Relaxed structures from a DFT study of Ar on Ru's site at the basal ⟨a⟩ edge dislocation in Ru (P63/mmc)

They can include metastable forms and reference structures, such as a clean host or a free molecule. Learned potentials proposed many of the starting structures, and made any amorphous part.

The defect in the dipole's cell (ArRu743), relaxed in PBEsol with the first 504 atoms held:
744
Lattice="41.8698 0 0 0.0729 25.5336 2.3305 0 0 9.3219" pbc="T T T"
Ru 9.901 5.577 0.554
Ru 4.471 1.298 0.74
Ru 15.733 1.311 0.733
Ru 7.262 1.406 0.698
Ru 10.095 1.443 0.69
Ru 12.938 1.419 0.696
Ru 4.173 5.471 0.749
Ru 16.022 5.474 0.738
Ru 7.103 5.578 0.681
Ru 13.245 5.621 0.669
Ru 26.88 0.746 0.822
Ru 29.653 0.678 0.839
Ru 32.44 0.684 0.839
Ru 35.215 0.752 0.82
Ru 24.102 0.865 0.804
Ru 37.989 0.869 0.803
Ru 21.319 1.009 0.784
Ru 40.768 1.008 0.784
Ru 1.676 1.15 0.764
Ru 18.534 1.159 0.763
Ru 29.698 4.915 0.788
Ru 32.416 4.92 0.789
Ru 26.981 4.971 0.786
Ru 35.134 4.976 0.785
Ru 24.264 5.072 0.781
Ru 37.849 5.077 0.781
Ru 21.541 5.201 0.775
Ru 40.57 5.202 0.775
Ru 1.43 5.335 0.768
Ru 18.815 5.339 0.767
Ru 8.628 3.496 1.405
Ru 11.547 3.532 1.365
Ru 0.19 3.17 1.537
Ru 20.036 3.173 1.536
Ru 2.963 3.311 1.514
Ru 17.249 3.324 1.504
Ru 5.788 3.47 1.456
Ru 14.428 3.473 1.461
Ru 36.436 7.144 1.549
Ru 38.963 11.541 1.546
Ru 28.304 2.821 1.577
Ru 31.051 2.791 1.58
Ru 33.801 2.825 1.576
Ru 25.554 2.906 1.566
Ru 36.548 2.911 1.566
Ru 22.799 3.031 1.552
Ru 39.3 3.033 1.553
Ru 39.115 7.257 1.551
Ru 20.35 7.39 1.56
Ru 41.782 7.389 1.557
Ru 2.553 7.53 1.575
Ru 17.712 7.539 1.58
Ru 5.15 7.698 1.622
Ru 15.136 7.723 1.636
Ru 41.578 11.687 1.561
Ru 2.316 11.837 1.58
Ru 17.971 11.848 1.583
Ru 4.92 11.984 1.602
Ru 15.368 11.998 1.605
Ru 7.533 12.089 1.621
Ru 10.146 12.115 1.636
Ru 12.755 12.094 1.623
Ru 41.43 16 1.55
Ru 2.19 16.139 1.56
Ru 4.835 16.262 1.568
Ru 7.493 16.35 1.574
Ru 15.468 16.273 1.569
Ru 10.153 16.38 1.577
Ru 12.812 16.356 1.575
Ru 7.663 7.888 1.708
Ru 12.62 7.874 1.74
Ru 10.159 7.818 1.769
Ru 11.422 5.6 2.842
Ru 8.68 5.588 2.918
Ru 8.665 1.425 3.028
Ru 11.523 1.447 3.008
Ru 14.332 1.374 3.049
Ru 5.598 5.536 3.048
Ru 25.491 0.802 3.143
Ru 36.601 0.806 3.144
Ru 22.711 0.936 3.125
Ru 39.378 0.937 3.123
Ru 0.287 1.079 3.105
Ru 19.927 1.083 3.104
Ru 3.072 1.224 3.084
Ru 17.135 1.235 3.081
Ru 5.876 1.366 3.051
Ru 28.34 4.937 3.118
Ru 31.057 4.91 3.119
Ru 33.775 4.941 3.117
Ru 25.622 5.018 3.114
Ru 36.492 5.023 3.114
Ru 22.904 5.135 3.109
Ru 39.209 5.138 3.109
Ru 0.062 5.268 3.103
Ru 20.179 5.269 3.102
Ru 2.804 5.402 3.094
Ru 17.424 5.408 3.087
Ru 14.637 5.551 3.055
Ru 39.031 9.393 3.096
Ru 41.662 9.532 3.106
Ru 2.405 9.682 3.123
Ru 17.877 9.694 3.126
Ru 41.514 13.845 3.095
Ru 2.259 13.991 3.11
Ru 18.035 14.002 3.112
Ru 4.883 14.128 3.126
Ru 15.413 14.139 3.127
Ru 7.516 14.218 3.138
Ru 12.781 14.225 3.141
Ru 10.149 14.255 3.145
Ru 41.309 18.143 3.099
Ru 2.106 18.274 3.105
Ru 18.208 18.285 3.106
Ru 4.784 18.389 3.108
Ru 15.529 18.399 3.109
Ru 7.47 18.469 3.11
Ru 10.157 18.503 3.111
Ru 12.845 18.476 3.11
Ru 38.25 22.219 3.148
Ru 41.029 22.362 3.119
Ru 1.918 22.499 3.104
Ru 18.419 22.509 3.104
Ru 4.67 22.621 3.091
Ru 15.664 22.633 3.09
Ru 7.418 22.709 3.08
Ru 10.166 22.745 3.076
Ru 12.916 22.717 3.08
Ru 28.269 0.706 3.165
Ru 31.045 0.668 3.172
Ru 33.83 0.711 3.159
Ru 4.992 9.849 3.151
Ru 15.295 9.866 3.158
Ru 7.577 9.971 3.202
Ru 10.145 9.992 3.228
Ru 12.716 9.982 3.209
Ru 10.095 3.496 3.707
Ru 12.965 3.523 3.729
Ru 4.374 3.387 3.818
Ru 15.847 3.402 3.819
Ru 7.219 3.535 3.766
Ru 6.004 24.78 3.836
Ru 14.339 24.794 3.835
Ru 8.776 24.852 3.818
Ru 11.563 24.857 3.816
Ru 29.679 2.797 3.911
Ru 32.426 2.8 3.909
Ru 26.929 2.857 3.902
Ru 35.174 2.863 3.902
Ru 24.178 2.965 3.89
Ru 37.924 2.969 3.89
Ru 21.42 3.101 3.875
Ru 40.679 3.101 3.876
Ru 1.574 3.241 3.858
Ru 18.645 3.248 3.851
Ru 35.094 7.098 3.878
Ru 37.776 7.198 3.88
Ru 21.679 7.32 3.885
Ru 40.451 7.322 3.884
Ru 1.236 7.458 3.894
Ru 19.028 7.463 3.896
Ru 3.858 7.61 3.922
Ru 16.419 7.627 3.931
Ru 40.271 11.614 3.884
Ru 1.012 11.762 3.901
Ru 3.618 11.914 3.922
Ru 16.671 11.926 3.925
Ru 6.225 12.043 3.942
Ru 14.065 12.057 3.946
Ru 40.121 15.926 3.873
Ru 0.873 16.07 3.886
Ru 3.511 16.205 3.895
Ru 16.792 16.215 3.895
Ru 6.163 16.311 3.901
Ru 14.141 16.321 3.902
Ru 8.823 16.374 3.906
Ru 11.482 16.376 3.906
Ru 39.795 20.197 3.889
Ru 0.649 20.329 3.881
Ru 3.369 20.455 3.876
Ru 16.955 20.466 3.876
Ru 6.086 20.557 3.871
Ru 8.803 20.618 3.868
Ru 11.521 20.618 3.868
Ru 14.239 20.567 3.871
Ru 36.747 24.236 3.919
Ru 39.541 24.381 3.892
Ru 0.451 24.524 3.873
Ru 19.899 24.53 3.872
Ru 3.228 24.663 3.855
Ru 17.116 24.674 3.852
Ru 6.408 7.809 3.983
Ru 13.884 7.835 4.021
Ru 8.841 12.116 3.961
Ru 11.449 12.112 3.962
Ru 8.9 7.882 4.086
Ru 11.399 7.853 4.086
Ru 10.269 5.571 5.209
Ru 13.051 5.58 5.301
Ru 21.319 1.009 5.445
Ru 40.768 1.008 5.445
Ru 1.677 1.151 5.426
Ru 18.533 1.158 5.423
Ru 4.471 1.296 5.399
Ru 15.732 1.314 5.398
Ru 7.263 1.408 5.362
Ru 10.099 1.441 5.35
Ru 12.938 1.415 5.354
Ru 29.699 4.918 5.45
Ru 32.417 4.917 5.449
Ru 26.981 4.971 5.446
Ru 35.133 4.976 5.447
Ru 24.264 5.072 5.442
Ru 37.85 5.078 5.442
Ru 21.542 5.2 5.436
Ru 40.57 5.203 5.437
Ru 1.424 5.335 5.429
Ru 18.805 5.34 5.428
Ru 4.2 5.466 5.408
Ru 16.055 5.485 5.403
Ru 6.974 5.611 5.356
Ru 37.711 9.328 5.423
Ru 40.349 9.462 5.431
Ru 1.101 9.605 5.444
Ru 19.177 9.613 5.447
Ru 40.21 13.77 5.416
Ru 0.951 13.918 5.433
Ru 3.57 14.062 5.449
Ru 39.986 18.074 5.423
Ru 0.77 18.21 5.434
Ru 3.444 18.335 5.437
Ru 16.87 18.346 5.438
Ru 6.126 18.435 5.439
Ru 14.188 18.442 5.44
Ru 8.813 18.493 5.441
Ru 11.502 18.498 5.441
Ru 0.54 22.431 5.442
Ru 19.799 22.439 5.442
Ru 3.295 22.563 5.428
Ru 17.041 22.574 5.428
Ru 6.044 22.671 5.416
Ru 8.793 22.734 5.408
Ru 11.54 22.739 5.406
Ru 14.29 22.681 5.415
Ru 26.879 0.745 5.482
Ru 29.655 0.68 5.501
Ru 32.442 0.682 5.499
Ru 35.215 0.753 5.481
Ru 24.102 0.865 5.465
Ru 37.99 0.869 5.463
Ru 3.703 9.761 5.466
Ru 16.585 9.782 5.469
Ru 6.28 9.925 5.505
Ru 14.003 9.938 5.516
Ru 16.725 14.076 5.45
Ru 6.198 14.183 5.463
Ru 8.833 14.246 5.474
Ru 14.098 14.19 5.466
Ru 11.465 14.251 5.474
Ru 39.644 22.291 5.46
Ru 8.864 9.995 5.552
Ru 11.425 9.997 5.553
Ru 8.654 3.524 6.037
Ru 5.778 3.46 6.131
Ru 11.563 3.492 6.06
Ru 14.411 3.491 6.104
Ru 10.173 24.868 6.145
Ru 28.303 2.821 6.237
Ru 31.052 2.791 6.241
Ru 33.8 2.825 6.238
Ru 25.555 2.905 6.227
Ru 36.549 2.911 6.227
Ru 22.8 3.03 6.213
Ru 39.301 3.033 6.214
Ru 0.189 3.17 6.199
Ru 20.034 3.174 6.195
Ru 2.968 3.313 6.171
Ru 17.253 3.323 6.17
Ru 36.436 7.144 6.209
Ru 39.115 7.258 6.212
Ru 20.35 7.39 6.219
Ru 41.782 7.389 6.219
Ru 2.556 7.528 6.234
Ru 17.717 7.541 6.242
Ru 38.963 11.541 6.207
Ru 41.578 11.687 6.222
Ru 2.316 11.837 6.241
Ru 17.971 11.849 6.244
Ru 41.43 15.999 6.211
Ru 2.19 16.139 6.221
Ru 4.835 16.262 6.229
Ru 7.493 16.349 6.235
Ru 15.468 16.273 6.23
Ru 10.152 16.38 6.238
Ru 12.812 16.356 6.235
Ru 38.414 20.13 6.224
Ru 41.158 20.264 6.215
Ru 2.01 20.394 6.209
Ru 18.316 20.404 6.209
Ru 4.727 20.509 6.204
Ru 15.597 20.52 6.204
Ru 7.445 20.594 6.2
Ru 10.162 20.626 6.198
Ru 12.879 20.6 6.2
Ru 38.146 24.308 6.234
Ru 21.291 24.456 6.213
Ru 40.931 24.453 6.213
Ru 1.84 24.595 6.194
Ru 18.507 24.604 6.193
Ru 4.617 24.726 6.174
Ru 15.727 24.736 6.174
Ru 7.388 24.823 6.159
Ru 12.949 24.831 6.153
Ru 5.148 7.696 6.282
Ru 15.139 7.734 6.302
Ru 4.92 11.984 6.263
Ru 15.369 11.998 6.266
Ru 7.533 12.088 6.28
Ru 10.145 12.115 6.297
Ru 12.755 12.094 6.286
Ru 35.341 24.166 6.268
Ru 10.139 7.82 6.431
Ru 7.669 7.877 6.381
Ru 12.633 7.89 6.387
Ru 8.727 5.606 7.514
Ru 11.46 5.591 7.553
Ru 3.073 1.223 7.745
Ru 17.135 1.237 7.741
Ru 5.872 1.363 7.715
Ru 8.673 1.441 7.674
Ru 11.529 1.432 7.689
Ru 14.325 1.382 7.705
Ru 5.578 5.539 7.727
Ru 14.614 5.551 7.693
Ru 7.418 22.709 7.742
Ru 10.167 22.744 7.737
Ru 12.915 22.716 7.74
Ru 28.265 0.705 7.822
Ru 31.051 0.667 7.833
Ru 33.826 0.711 7.824
Ru 25.493 0.8 7.807
Ru 36.601 0.808 7.803
Ru 22.712 0.935 7.785
Ru 39.378 0.937 7.785
Ru 0.286 1.079 7.766
Ru 19.926 1.083 7.765
Ru 28.34 4.937 7.779
Ru 31.057 4.91 7.78
Ru 33.775 4.941 7.779
Ru 25.622 5.018 7.775
Ru 36.492 5.023 7.775
Ru 22.904 5.135 7.77
Ru 39.209 5.138 7.77
Ru 0.06 5.268 7.764
Ru 20.178 5.269 7.763
Ru 2.807 5.401 7.752
Ru 17.427 5.41 7.752
Ru 39.031 9.393 7.757
Ru 41.662 9.532 7.768
Ru 2.405 9.682 7.783
Ru 17.878 9.694 7.788
Ru 4.992 9.846 7.812
Ru 15.296 9.871 7.82
Ru 41.515 13.844 7.756
Ru 2.259 13.991 7.771
Ru 18.035 14.002 7.772
Ru 4.883 14.127 7.786
Ru 15.413 14.14 7.789
Ru 7.516 14.219 7.8
Ru 12.781 14.225 7.801
Ru 10.149 14.255 7.806
Ru 41.309 18.143 7.761
Ru 2.105 18.275 7.767
Ru 18.207 18.285 7.767
Ru 4.785 18.389 7.769
Ru 15.53 18.399 7.77
Ru 7.469 18.47 7.771
Ru 10.158 18.503 7.772
Ru 12.845 18.476 7.771
Ru 38.255 22.221 7.804
Ru 41.028 22.362 7.781
Ru 1.919 22.499 7.765
Ru 18.419 22.508 7.765
Ru 4.671 22.622 7.751
Ru 15.664 22.633 7.752
Ru 7.572 9.978 7.861
Ru 10.147 9.992 7.889
Ru 12.711 9.979 7.872
Ru 7.233 3.523 8.403
Ru 10.09 3.501 8.373
Ru 12.978 3.547 8.415
Ru 21.419 3.101 8.536
Ru 40.678 3.101 8.538
Ru 1.576 3.241 8.517
Ru 18.647 3.249 8.515
Ru 4.365 3.387 8.488
Ru 15.836 3.402 8.469
Ru 35.094 7.1 8.539
Ru 37.776 7.197 8.541
Ru 21.679 7.32 8.545
Ru 40.451 7.322 8.545
Ru 40.271 11.614 8.545
Ru 40.12 15.926 8.534
Ru 0.873 16.071 8.547
Ru 39.789 20.197 8.549
Ru 0.649 20.33 8.542
Ru 3.37 20.455 8.537
Ru 16.956 20.466 8.537
Ru 6.086 20.557 8.532
Ru 8.803 20.615 8.529
Ru 11.521 20.622 8.529
Ru 14.238 20.566 8.532
Ru 0.45 24.524 8.534
Ru 19.899 24.531 8.533
Ru 3.229 24.663 8.515
Ru 17.116 24.675 8.513
Ru 6.003 24.781 8.498
Ru 8.778 24.85 8.479
Ru 14.338 24.793 8.495
Ru 11.565 24.858 8.479
Ru 29.678 2.797 8.571
Ru 32.425 2.8 8.572
Ru 26.929 2.857 8.563
Ru 35.175 2.863 8.563
Ru 24.178 2.964 8.551
Ru 37.923 2.969 8.551
Ru 1.237 7.458 8.554
Ru 19.03 7.463 8.559
Ru 3.858 7.607 8.583
Ru 16.42 7.631 8.595
Ru 1.012 11.762 8.562
Ru 3.618 11.912 8.583
Ru 16.671 11.928 8.587
Ru 6.224 12.047 8.604
Ru 8.841 12.112 8.62
Ru 11.449 12.118 8.625
Ru 14.064 12.053 8.607
Ru 3.511 16.204 8.556
Ru 16.792 16.216 8.557
Ru 6.163 16.312 8.562
Ru 14.141 16.32 8.564
Ru 8.823 16.373 8.567
Ru 11.483 16.377 8.567
Ru 36.747 24.234 8.578
Ru 39.541 24.382 8.554
Ru 6.411 7.811 8.66
Ru 13.888 7.837 8.66
Ru 8.905 7.877 8.739
Ru 11.405 7.865 8.753
Ru 37.71 9.328 10.084
Ru 40.349 9.461 10.092
Ru 1.102 9.605 10.105
Ru 19.177 9.613 10.107
Ru 3.701 9.763 10.126
Ru 16.581 9.779 10.133
Ru 40.21 13.77 10.077
Ru 0.951 13.918 10.094
Ru 3.57 14.063 10.11
Ru 16.725 14.075 10.112
Ru 6.198 14.181 10.124
Ru 8.833 14.248 10.134
Ru 11.465 14.249 10.136
Ru 14.098 14.192 10.126
Ru 39.985 18.074 10.086
Ru 0.77 18.21 10.094
Ru 3.444 18.335 10.098
Ru 16.87 18.346 10.099
Ru 6.126 18.434 10.101
Ru 14.188 18.444 10.101
Ru 8.813 18.495 10.102
Ru 11.502 18.497 10.102
Ru 39.642 22.291 10.123
Ru 0.54 22.431 10.102
Ru 19.8 22.439 10.104
Ru 3.295 22.563 10.089
Ru 17.041 22.575 10.089
Ru 6.044 22.671 10.077
Ru 8.793 22.735 10.068
Ru 11.541 22.739 10.069
Ru 14.289 22.68 10.076
Ru 6.283 9.923 10.167
Ru 14.004 9.938 10.177
Ru 8.863 10.001 10.21
Ru 11.424 9.991 10.218
Ru 4.617 24.724 10.837
Ru 15.725 24.739 10.833
Ru 7.392 24.823 10.816
Ru 12.953 24.833 10.817
Ru 10.167 24.869 10.807
Ru 38.411 20.131 10.888
Ru 41.159 20.264 10.876
Ru 2.01 20.394 10.87
Ru 18.316 20.404 10.87
Ru 4.728 20.509 10.865
Ru 15.597 20.52 10.865
Ru 7.445 20.593 10.861
Ru 10.162 20.626 10.859
Ru 12.88 20.6 10.861
Ru 35.346 24.169 10.926
Ru 38.145 24.309 10.896
Ru 21.292 24.456 10.874
Ru 40.932 24.453 10.874
Ru 1.84 24.595 10.855
Ru 18.506 24.604 10.854
Ru 31.047 15.518 1.417
Ru 31.063 7.026 1.548
Ru 28.375 7.063 1.548
Ru 33.752 7.063 1.548
Ru 28.435 11.305 1.522
Ru 31.073 11.264 1.516
Ru 33.706 11.309 1.52
Ru 25.8 11.383 1.534
Ru 36.338 11.409 1.532
Ru 23.181 11.527 1.549
Ru 25.897 15.642 1.506
Ru 33.606 15.556 1.458
Ru 36.212 15.696 1.506
Ru 23.363 15.84 1.53
Ar 28.554 15.766 1.475
Ru 38.812 15.852 1.535
Ru 25.689 7.131 1.55
Ru 23.012 7.251 1.552
Ru 20.573 11.689 1.564
Ru 20.738 16.002 1.552
Ru 18.11 16.15 1.562
Ru 31.025 17.625 2.877
Ru 33.523 17.662 2.947
Ru 31.052 13.409 3.018
Ru 33.68 13.442 3.04
Ru 26.051 17.736 3.001
Ru 28.547 17.801 3.037
Ru 36.058 17.84 3.036
Ru 28.406 9.172 3.087
Ru 31.067 9.155 3.082
Ru 33.729 9.184 3.084
Ru 25.751 9.265 3.09
Ru 36.386 9.271 3.089
Ru 23.107 9.384 3.097
Ru 20.481 9.533 3.108
Ru 28.453 13.376 3.064
Ru 25.858 13.529 3.051
Ru 36.295 13.551 3.054
Ru 23.246 13.678 3.077
Ru 38.902 13.698 3.078
Ru 20.645 13.846 3.095
Ru 23.497 17.999 3.089
Ru 38.662 18.004 3.084
Ru 20.868 18.147 3.101
Ru 23.967 22.211 3.15
Ru 21.184 22.364 3.124
Ru 26.817 22.052 3.231
Ru 35.449 22.082 3.187
Ru 32.581 21.96 3.25
Ru 29.704 22.066 3.27
Ru 32.387 11.286 3.845
Ru 29.796 15.525 3.838
Ru 32.349 15.531 3.765
Ru 34.929 15.61 3.814
Ru 29.719 7.031 3.878
Ru 32.407 7.041 3.877
Ru 27.031 7.085 3.879
Ru 24.35 7.19 3.88
Ru 27.115 11.327 3.862
Ru 29.758 11.266 3.852
Ru 35.023 11.351 3.856
Ru 24.49 11.457 3.87
Ru 37.65 11.473 3.869
Ru 21.876 11.61 3.886
Ru 19.271 11.768 3.904
Ru 27.176 15.582 3.874
Ru 24.615 15.743 3.856
Ru 37.51 15.775 3.85
Ru 22.038 15.922 3.875
Ru 19.426 16.078 3.888
Ru 25.157 20.04 3.909
Ru 37.029 20.064 3.903
Ru 22.417 20.2 3.894
Ru 19.676 20.338 3.884
Ru 33.948 24.116 3.95
Ru 25.485 24.227 3.922
Ru 22.686 24.38 3.896
Ru 34.255 19.922 3.97
Ru 28.288 24.116 3.969
Ru 31.146 24.109 3.957
Ru 30.996 19.938 4.087
Ru 28.265 20.006 4.102
Ru 32.305 17.654 5.197
Ru 27.331 17.73 5.286
Ru 29.815 17.676 5.266
Ru 34.8 17.73 5.341
Ru 27.077 9.205 5.421
Ru 29.738 9.152 5.416
Ru 32.4 9.158 5.412
Ru 35.059 9.223 5.417
Ru 24.425 9.317 5.424
Ru 21.792 9.458 5.432
Ru 29.769 13.403 5.371
Ru 32.375 13.413 5.356
Ru 27.149 13.455 5.388
Ru 34.991 13.494 5.377
Ru 24.547 13.601 5.398
Ru 37.6 13.622 5.397
Ru 21.946 13.765 5.416
Ru 19.34 13.925 5.435
Ru 24.796 17.911 5.395
Ru 37.357 17.924 5.395
Ru 22.193 18.074 5.425
Ru 19.54 18.217 5.435
Ru 34.018 22.002 5.544
Ru 25.363 22.135 5.496
Ru 36.855 22.149 5.492
Ru 22.573 22.29 5.471
Ru 28.248 22.048 5.623
Ru 31.146 22.042 5.578
Ru 28.495 15.541 6.104
Ru 31.058 15.543 6.097
Ru 33.634 15.563 6.12
Ru 31.064 7.031 6.208
Ru 25.69 7.135 6.211
Ru 28.374 7.055 6.211
Ru 33.752 7.064 6.208
Ru 23.011 7.25 6.213
Ru 28.437 11.302 6.182
Ru 31.074 11.27 6.176
Ru 33.707 11.314 6.18
Ru 25.802 11.386 6.194
Ru 36.338 11.407 6.193
Ru 23.182 11.531 6.209
Ru 20.573 11.689 6.225
Ru 25.931 15.672 6.174
Ru 36.221 15.688 6.168
Ru 23.34 15.839 6.199
Ru 38.813 15.851 6.194
Ru 20.737 16.003 6.212
Ru 18.111 16.149 6.223
Ru 23.794 20.131 6.239
Ru 21.036 20.268 6.218
Ru 24.083 24.305 6.239
Ru 26.53 19.981 6.281
Ru 35.661 19.993 6.26
Ru 29.715 24.089 6.316
Ru 32.552 24.116 6.28
Ru 26.875 24.171 6.27
Ru 29.846 19.959 6.445
Ru 32.556 19.959 6.365
Ru 31.068 17.726 7.524
Ru 28.579 17.639 7.587
Ru 33.556 17.647 7.617
Ru 31.07 9.146 7.742
Ru 28.407 9.182 7.747
Ru 33.729 9.184 7.746
Ru 28.463 13.438 7.714
Ru 31.072 13.406 7.685
Ru 33.686 13.443 7.696
Ru 25.844 13.523 7.716
Ru 36.297 13.554 7.718
Ru 23.246 13.683 7.736
Ru 38.903 13.697 7.738
Ru 26.069 17.822 7.722
Ru 36.066 17.84 7.704
Ru 23.501 17.993 7.741
Ru 38.666 17.999 7.745
Ru 25.749 9.254 7.75
Ru 36.386 9.273 7.751
Ru 23.106 9.383 7.758
Ru 20.482 9.534 7.769
Ru 20.644 13.846 7.757
Ru 20.868 18.147 7.762
Ru 35.452 22.072 7.844
Ru 23.971 22.216 7.82
Ru 21.18 22.366 7.783
Ru 26.779 22.076 7.855
Ru 32.616 22.058 7.894
Ru 29.701 21.988 7.961
Ru 32.349 15.527 8.437
Ru 27.195 15.59 8.408
Ru 29.808 15.56 8.382
Ru 29.719 7.03 8.539
Ru 32.409 7.037 8.539
Ru 27.032 7.084 8.54
Ru 24.349 7.187 8.542
Ru 27.119 11.331 8.511
Ru 29.757 11.268 8.501
Ru 32.389 11.294 8.506
Ru 35.023 11.355 8.517
Ru 24.49 11.453 8.531
Ru 37.651 11.473 8.53
Ru 21.877 11.61 8.548
Ru 34.928 15.618 8.478
Ru 24.638 15.751 8.516
Ru 37.513 15.771 8.515
Ru 22.042 15.924 8.537
Ru 19.428 16.077 8.549
Ru 19.677 20.337 8.544
Ru 19.271 11.768 8.565
Ru 27.95 19.914 8.636
Ru 34.156 19.973 8.607
Ru 25.192 20.068 8.594
Ru 37.057 20.062 8.569
Ru 22.4 20.198 8.555
Ru 28.289 24.127 8.609
Ru 31.129 24.075 8.64
Ru 33.967 24.143 8.611
Ru 25.482 24.232 8.59
Ru 22.684 24.379 8.556
Ru 31.439 19.942 8.721
Ru 29.878 18.102 9.726
Ru 32.262 17.638 9.912
Ru 29.766 13.345 10.009
Ru 27.158 13.411 10.037
Ru 32.373 13.409 10.025
Ru 34.99 13.492 10.04
Ru 27.372 17.689 9.98
Ru 34.783 17.748 9.983
Ru 24.828 17.92 10.043
Ru 27.077 9.208 10.077
Ru 29.738 9.152 10.073
Ru 32.4 9.157 10.073
Ru 35.059 9.222 10.077
Ru 24.425 9.314 10.084
Ru 21.791 9.456 10.093
Ru 24.544 13.593 10.054
Ru 37.597 13.625 10.059
Ru 21.947 13.768 10.08
Ru 19.341 13.925 10.096
Ru 37.35 17.927 10.06
Ru 22.192 18.071 10.085
Ru 19.543 18.217 10.097
Ru 22.567 22.291 10.125
Ru 28.19 22.032 10.201
Ru 34.027 22.042 10.203
Ru 25.384 22.133 10.186
Ru 36.86 22.147 10.151
Ru 31.157 21.981 10.271
Ru 35.618 20.011 10.907
Ru 23.77 20.123 10.895
Ru 21.042 20.268 10.879
Ru 29.702 24.094 10.945
Ru 26.885 24.163 10.941
Ru 24.082 24.298 10.9
Ru 32.846 19.902 11.02
Ru 26.648 19.983 10.97
Ru 32.547 24.087 10.962
Ru 29.403 20.004 11.129
